Relaxed structures: P6/mmm YCu5(10-10) on I4/mmm Sr4P2O(101)

4 cells of YCu5(10-10) on 2 of Sr4P2O(101), with [1-210] along [010]; the film is strained by +3.8% and −4.0% in the plane and +0.7% along its normal. The learned potential PET-MAD placed the film on the substrate, for up to three pairs of terminations. DFT then relaxed up to 6 Å on each side of the interface, with the rest of the substrate held and the rest of the film rigid, and the same atoms of each slab alone.

The strained slab of P6/mmm YCu5(10-10) alone (60 Cu and 12 Y atoms), relaxed in r2SCAN+rVV10:
72
Lattice="4.796 0 0 0 16.653 0 0 0 25.6" pbc="T T F"
Cu 1.184 3.686 7.164
Cu 1.184 7.848 7.164
Cu 1.184 12.012 7.164
Cu 1.184 16.175 7.164
Cu 0.015 1.604 7.804
Cu 2.353 1.604 7.804
Cu 0.015 5.767 7.805
Cu 2.353 5.767 7.804
Cu 0.015 9.93 7.804
Cu 2.353 9.931 7.804
Cu 0.015 14.094 7.804
Cu 2.353 14.094 7.804
Cu 3.582 3.686 8.227
Cu 3.582 7.849 8.228
Cu 3.582 12.012 8.227
Cu 3.582 16.175 8.227
Y 1.185 3.686 9.842
Y 1.184 7.853 9.842
Y 1.184 12.016 9.842
Y 1.185 16.177 9.842
Cu 3.582 1.604 9.878
Cu 3.582 5.767 9.878
Cu 3.582 9.931 9.878
Cu 3.582 14.094 9.878
Cu 3.583 3.685 11.347
Cu 3.582 7.848 11.347
Cu 3.583 12.011 11.347
Cu 3.583 16.175 11.347
Cu 2.383 1.603 12.018
Cu 4.781 1.604 12.019
Cu 2.383 5.767 12.018
Cu 4.781 5.767 12.019
Cu 2.383 9.93 12.018
Cu 4.781 9.93 12.019
Cu 2.383 14.093 12.018
Cu 4.781 14.094 12.019
Cu 1.184 3.684 12.718
Cu 1.184 7.847 12.718
Cu 1.184 12.01 12.718
Cu 1.184 16.173 12.718
Cu 1.185 1.603 14.163
Y 3.583 3.69 14.171
Cu 1.185 5.766 14.163
Y 3.583 7.853 14.171
Cu 1.185 9.929 14.163
Y 3.583 12.017 14.171
Cu 1.185 14.092 14.163
Y 3.583 16.18 14.171
Cu 1.182 3.683 15.645
Cu 1.182 7.846 15.645
Cu 1.182 12.009 15.645
Cu 1.182 16.172 15.645
Cu 2.372 1.603 16.326
Cu 4.782 1.602 16.318
Cu 2.372 5.766 16.326
Cu 4.782 5.765 16.318
Cu 2.372 9.93 16.326
Cu 4.782 9.928 16.318
Cu 2.372 14.093 16.326
Cu 4.782 14.091 16.318
Cu 3.585 3.683 17.016
Cu 3.585 7.846 17.016
Cu 3.585 12.009 17.016
Cu 3.585 16.172 17.016
Cu 3.579 1.6 18.407
Cu 3.579 5.764 18.407
Cu 3.579 9.927 18.407
Cu 3.579 14.09 18.407
Y 1.187 3.681 18.47
Y 1.187 7.845 18.47
Y 1.187 12.008 18.47
Y 1.187 16.171 18.47

The interface (60 Cu, 10 O, 20 P, 40 Sr and 12 Y atoms), relaxed in r2SCAN+rVV10:
142
Lattice="4.796 0 0 0 16.653 0 0 0 48" pbc="T T F"
Sr 2.393 6.709 6.537
Sr 4.791 15.035 6.537
O 4.791 7.309 6.688
O 2.393 15.636 6.688
Sr 2.392 1.104 7.819
Sr 4.79 9.43 7.819
P 2.398 4.094 8.437
P 0 12.42 8.437
Sr 0 5.967 8.734
Sr 2.398 14.293 8.734
P 2.393 8.296 9.455
P 4.791 16.622 9.455
Sr 4.794 2.881 10.44
Sr 2.396 11.208 10.44
O 0 5.609 11.159
Sr 2.397 5.599 11.158
O 2.397 13.935 11.159
Sr 4.795 13.925 11.158
Sr 0 8.198 11.947
Sr 2.398 16.524 11.947
P 2.398 2.771 12.819
P 0 11.097 12.819
Sr 0 4.834 13.44
Sr 2.398 13.161 13.44
P 2.398 6.898 14.061
P 0 15.224 14.061
Sr 0 1.471 14.933
Sr 2.398 9.797 14.933
O 0 4.144 15.736
Sr 2.398 4.144 15.736
Sr 0 12.47 15.736
O 2.398 12.47 15.736
Sr 0 6.816 16.54
Sr 2.398 15.143 16.54
P 2.398 1.39 17.412
P 0 9.716 17.412
Sr 0 3.453 18.033
Sr 2.398 11.78 18.033
P 2.398 5.516 18.653
P 0 13.843 18.653
Sr 0 0.09 19.525
Sr 2.398 8.416 19.525
O 0 2.762 20.329
Sr 2.398 2.762 20.329
Sr 0 11.089 20.329
O 2.398 11.089 20.329
Sr 0 5.435 21.133
Sr 2.398 13.762 21.133
P 2.398 0.008 22.005
P 0 8.335 22.005
Sr 0 2.072 22.626
Sr 2.398 10.398 22.626
P 2.424 4.142 23.226
P 4.771 12.47 23.226
Sr 2.517 7.101 24.016
Sr 4.68 15.429 24.016
Sr 2.284 1.335 25.003
O 4.68 1.548 25.027
Sr 0.119 9.661 25.002
O 2.518 9.878 25.027
Sr 0.159 4.045 25.404
Sr 2.241 12.373 25.402
P 0.314 6.95 26.255
P 2.086 15.277 26.258
Sr 4.385 0.898 27.496
Sr 2.821 9.228 27.496
Sr 2.828 5.681 27.703
Sr 4.368 14.003 27.704
P 2.033 2.752 28.023
P 0.377 11.079 28.025
Cu 3.414 2.651 30.061
Cu 3.794 10.978 30.062
Y 1.507 0.286 30.218
Y 1.024 4.369 30.23
Y 0.907 8.614 30.219
Y 1.387 12.697 30.23
Cu 3.331 6.864 30.255
Cu 3.88 15.19 30.256
Cu 3.806 0.631 31.576
Cu 3.448 4.775 31.579
Cu 3.405 8.957 31.577
Cu 3.76 13.102 31.58
Cu 2.375 2.63 32.306
Cu 4.764 2.69 32.261
Cu 4.692 6.815 32.341
Cu 0.039 10.957 32.306
Cu 2.445 11.016 32.26
Cu 2.519 15.142 32.341
Cu 2.294 6.818 32.393
Cu 0.12 15.145 32.393
Cu 1.242 0.589 33.007
Cu 1.155 4.752 33.021
Cu 1.173 8.916 33.008
Cu 1.26 13.079 33.021
Y 3.626 0.464 34.458
Cu 1.18 2.631 34.456
Y 3.575 4.623 34.462
Cu 1.153 6.797 34.505
Y 3.584 8.79 34.459
Cu 1.236 10.958 34.456
Y 3.636 12.951 34.462
Cu 1.263 15.124 34.505
Cu 1.207 0.552 35.935
Cu 1.207 4.715 35.935
Cu 1.207 8.879 35.935
Cu 1.207 13.042 35.935
Cu 0.009 2.635 36.634
Cu 2.407 2.635 36.636
Cu 0.009 6.798 36.634
Cu 2.407 6.799 36.636
Cu 0.009 10.962 36.634
Cu 2.407 10.962 36.636
Cu 0.009 15.125 36.634
Cu 2.407 15.125 36.636
Cu 3.605 0.552 37.305
Cu 3.605 4.716 37.305
Cu 3.605 8.879 37.305
Cu 3.605 13.042 37.305
Y 1.209 0.552 38.819
Cu 3.604 2.635 38.772
Y 1.209 4.716 38.819
Cu 3.604 6.798 38.772
Y 1.209 8.879 38.819
Cu 3.604 10.961 38.772
Y 1.209 13.042 38.819
Cu 3.604 15.124 38.772
Cu 3.605 0.551 40.408
Cu 3.605 4.714 40.408
Cu 3.605 8.877 40.408
Cu 3.605 13.041 40.408
Cu 0.039 2.631 40.861
Cu 2.377 2.632 40.864
Cu 0.039 6.795 40.861
Cu 2.377 6.796 40.864
Cu 0.039 10.958 40.861
Cu 2.377 10.959 40.864
Cu 0.039 15.121 40.861
Cu 2.377 15.122 40.864
Cu 1.206 0.55 41.521
Cu 1.206 4.713 41.521
Cu 1.206 8.876 41.521
Cu 1.206 13.039 41.521

The strained slab of P6/mmm YCu5(10-10) alone (60 Cu and 12 Y atoms), relaxed in r2SCAN+rVV10:
72
Lattice="4.796 0 0 0 16.653 0 0 0 25.6" pbc="T T F"
Y 1.212 0.539 7.13
Y 1.212 4.702 7.13
Y 1.212 8.865 7.13
Y 1.212 13.029 7.13
Cu 3.607 2.622 7.188
Cu 3.607 6.785 7.188
Cu 3.607 10.948 7.188
Cu 3.607 15.112 7.188
Cu 3.609 0.541 8.583
Cu 3.609 4.704 8.583
Cu 3.609 8.867 8.583
Cu 3.609 13.031 8.583
Cu 0.025 2.623 9.271
Cu 2.398 2.623 9.273
Cu 0.025 6.786 9.271
Cu 2.398 6.786 9.273
Cu 0.025 10.949 9.271
Cu 2.398 10.949 9.273
Cu 0.025 15.112 9.271
Cu 2.398 15.112 9.273
Cu 1.211 0.541 9.946
Cu 1.211 4.704 9.946
Cu 1.211 8.868 9.946
Cu 1.211 13.031 9.946
Y 3.609 0.54 11.424
Cu 1.211 2.622 11.437
Y 3.609 4.703 11.424
Cu 1.211 6.786 11.437
Y 3.609 8.866 11.424
Cu 1.211 10.949 11.437
Y 3.609 13.03 11.424
Cu 1.211 15.112 11.437
Cu 1.21 0.541 12.887
Cu 1.21 4.704 12.887
Cu 1.21 8.867 12.887
Cu 1.21 13.03 12.887
Cu 0.012 2.624 13.586
Cu 2.41 2.624 13.588
Cu 0.012 6.787 13.586
Cu 2.41 6.787 13.588
Cu 0.012 10.95 13.586
Cu 2.41 10.95 13.588
Cu 0.012 15.113 13.586
Cu 2.41 15.114 13.588
Cu 3.608 0.541 14.257
Cu 3.608 4.704 14.257
Cu 3.608 8.867 14.257
Cu 3.608 13.03 14.257
Cu 3.608 2.623 15.724
Cu 3.608 6.786 15.724
Cu 3.608 10.949 15.724
Cu 3.608 15.113 15.724
Y 1.212 0.541 15.771
Y 1.212 4.704 15.771
Y 1.212 8.867 15.771
Y 1.212 13.031 15.771
Cu 3.609 0.539 17.36
Cu 3.609 4.703 17.36
Cu 3.609 8.866 17.36
Cu 3.609 13.029 17.36
Cu 0.042 2.62 17.813
Cu 2.38 2.621 17.816
Cu 0.042 6.783 17.813
Cu 2.38 6.784 17.816
Cu 0.042 10.946 17.813
Cu 2.38 10.947 17.816
Cu 0.042 15.11 17.813
Cu 2.38 15.111 17.816
Cu 1.209 0.538 18.473
Cu 1.209 4.701 18.473
Cu 1.209 8.864 18.473
Cu 1.209 13.028 18.473

The interface (60 Cu, 10 O, 20 P, 40 Sr and 12 Y atoms), relaxed in r2SCAN+rVV10:
142
Lattice="4.796 0 0 0 16.653 0 0 0 50.4" pbc="T T F"
Sr 2.384 1.209 7.613
Sr 4.782 9.535 7.613
Sr 0.002 5.806 8.242
Sr 2.4 14.133 8.242
P 2.399 3.919 8.299
P 0.001 12.245 8.299
P 2.385 8.236 9.058
P 4.783 16.562 9.058
Sr 4.792 2.813 10.207
Sr 2.394 11.139 10.207
O 4.795 5.59 10.731
O 2.397 13.917 10.731
Sr 2.397 5.558 10.793
Sr 4.795 13.885 10.793
Sr 4.794 8.115 11.553
Sr 2.396 16.441 11.553
P 2.398 2.771 12.475
P 0 11.097 12.475
Sr 0 4.834 13.096
Sr 2.398 13.161 13.096
P 2.398 6.898 13.716
P 0 15.224 13.716
Sr 0 1.471 14.588
Sr 2.398 9.797 14.588
O 0 4.144 15.392
Sr 2.398 4.144 15.392
Sr 0 12.47 15.392
O 2.398 12.47 15.392
Sr 0 6.816 16.196
Sr 2.398 15.143 16.196
P 2.398 1.39 17.068
P 0 9.716 17.068
Sr 0 3.453 17.689
Sr 2.398 11.78 17.689
P 2.398 5.516 18.309
P 0 13.843 18.309
Sr 0 0.09 19.181
Sr 2.398 8.416 19.181
O 0 2.762 19.985
Sr 2.398 2.762 19.985
Sr 0 11.089 19.985
O 2.398 11.089 19.985
Sr 0 5.435 20.789
Sr 2.398 13.762 20.789
P 2.398 0.008 21.661
P 0 8.335 21.661
Sr 0 2.072 22.281
Sr 2.398 10.398 22.281
P 2.398 4.135 22.902
P 0 12.462 22.902
Sr 2.398 7.035 23.774
Sr 0 15.361 23.774
Sr 2.327 1.341 24.543
Sr 0.073 9.668 24.543
O 4.726 1.295 24.577
O 2.471 9.621 24.577
Sr 0.011 4.062 25.312
Sr 2.39 12.388 25.312
P 0.188 6.972 26.27
P 2.216 15.298 26.269
Sr 4.557 0.87 26.933
Sr 2.644 9.193 26.932
P 2.297 2.82 27.246
P 0.106 11.147 27.246
Sr 2.519 5.691 28.087
Sr 4.679 14.018 28.085
Sr 1.966 0.285 29.019
Sr 0.443 8.615 29.02
O 2.876 7.924 29.231
O 4.329 16.251 29.231
Y 3.184 7.557 31.335
Y 4.027 15.886 31.335
Y 3.587 3.455 31.374
Cu 1.003 5.599 31.442
Y 3.629 11.782 31.373
Cu 1.414 13.926 31.441
Cu 1.322 1.546 31.622
Cu 1.094 9.872 31.623
Cu 1.181 3.591 32.917
Cu 0.928 7.742 32.858
Cu 1.24 11.918 32.917
Cu 1.49 16.069 32.858
Cu 0.05 1.46 33.638
Cu 4.692 5.639 33.592
Cu 2.303 5.672 33.59
Cu 2.374 9.786 33.635
Cu 0.118 13.999 33.59
Cu 2.525 13.966 33.59
Cu 2.47 1.504 33.68
Cu 4.751 9.832 33.685
Cu 3.594 3.581 34.247
Cu 3.623 11.908 34.246
Cu 3.55 7.729 34.283
Cu 3.666 16.056 34.283
Y 1.204 3.542 35.749
Y 1.181 7.679 35.735
Y 1.217 11.869 35.748
Y 1.239 16.006 35.735
Cu 3.64 1.484 35.786
Cu 3.566 5.641 35.76
Cu 3.576 9.811 35.787
Cu 3.651 13.968 35.76
Cu 3.608 3.566 37.219
Cu 3.608 7.729 37.219
Cu 3.608 11.892 37.219
Cu 3.608 16.055 37.219
Cu 0.011 1.485 37.92
Cu 2.409 1.485 37.918
Cu 0.011 5.649 37.92
Cu 2.409 5.648 37.918
Cu 0.011 9.812 37.92
Cu 2.409 9.812 37.918
Cu 0.011 13.975 37.92
Cu 2.409 13.975 37.918
Cu 1.209 3.566 38.589
Cu 1.209 7.729 38.589
Cu 1.209 11.892 38.589
Cu 1.209 16.055 38.589
Cu 1.209 1.485 40.056
Y 3.609 3.566 40.103
Cu 1.209 5.648 40.056
Y 3.609 7.729 40.103
Cu 1.209 9.811 40.056
Y 3.609 11.892 40.103
Cu 1.209 13.974 40.056
Y 3.609 16.055 40.103
Cu 1.21 3.564 41.692
Cu 1.21 7.727 41.692
Cu 1.21 11.891 41.692
Cu 1.21 16.054 41.692
Cu 2.439 1.481 42.145
Cu 4.777 1.482 42.148
Cu 2.439 5.645 42.145
Cu 4.777 5.646 42.148
Cu 2.439 9.808 42.145
Cu 4.777 9.809 42.148
Cu 2.439 13.971 42.145
Cu 4.777 13.972 42.148
Cu 3.606 3.563 42.805
Cu 3.606 7.726 42.805
Cu 3.606 11.889 42.805
Cu 3.606 16.053 42.805
